CsRbK2MgAs2 (R3m)

This crystal was modelled from Cs2K2BeAs2 (R-3m; itself a constructed crystal) by replacing 50% of the Cs by Rb in an ordered pattern, then replacing Be by Mg.

How was it computed?
r2SCAN: meta-GGA DFT (our DFT code), gave the structure
HSE06: hybrid DFT (our DFT code), relaxed for itself
PBEsol: plane-wave DFT (our DFT code), relaxed for itself
MACE-MPA-0: machine-learned potential, relaxed for itself

Computing times, on virtual CPUs of a shared AMD EPYC server
Method | k-points | One run
r2SCAN (our DFT code) | 7×7×7 | 2.7 min on 1 CPU
PBEsol (our DFT code) | 7×7×7 | 77 s on 1 CPU
SCAN+rVV10 (VASP) | 7×7×7 | not given
TPSS (VASP) | 7×7×7 | not given
HSE06 (our DFT code) | 7×7×7 | 75 s on 12 CPUs
MACE-MPA-0 | n/a | under 1 s on 1 CPU
One run is the wall time to compute the 7-atom cell from scratch, at fixed geometry with those k-points, plus any analysis of its bands, orbitals and charges, which differs between methods.

Where are the atoms?
The crystal is trigonal (R3m). Its primitive cell in POSCAR format:
CsRbK2MgAs2
1.0
-5.9516 0 0
2.9758 -5.1543 0
2.9758 1.7181 9.8035
Mg K As Rb Cs
1 2 2 1 1
Direct
0.9996 0.9998 0.9995
0.7831 0.3916 0.1747
0.2166 0.6083 0.8249
0.1664 0.0832 0.2496
0.8322 0.9161 0.7482
0.4166 0.2083 0.6248
0.5855 0.7928 0.3783

What does the calculation predict?
Band gap (eV): r2SCAN gives 0.68, HSE06 gives 0.92, PBEsol gives 0.35
Formation energy (eV/atom): r2SCAN gives −0.544, HSE06 gives −0.460, PBEsol gives −0.385, MACE-MPA-0 gives −0.365
Volume per atom (Å³): r2SCAN gives 42.96, HSE06 gives 43.23, PBEsol gives 41.48, MACE-MPA-0 gives 44.22
Bulk modulus (GPa): MACE-MPA-0 gives 13
Harmonic-mean electron mass (m_e): r2SCAN gives 0.252, HSE06 gives 0.247, PBEsol gives 0.217
Harmonic-mean hole mass (m_e): r2SCAN gives 1.73, HSE06 gives 1.61, PBEsol gives 1.54

In r2SCAN the gap is indirect; the valence edge is mainly As p.

What is known of its stability?
At 0 K, r2SCAN finds no imaginary vibration at the zone centre.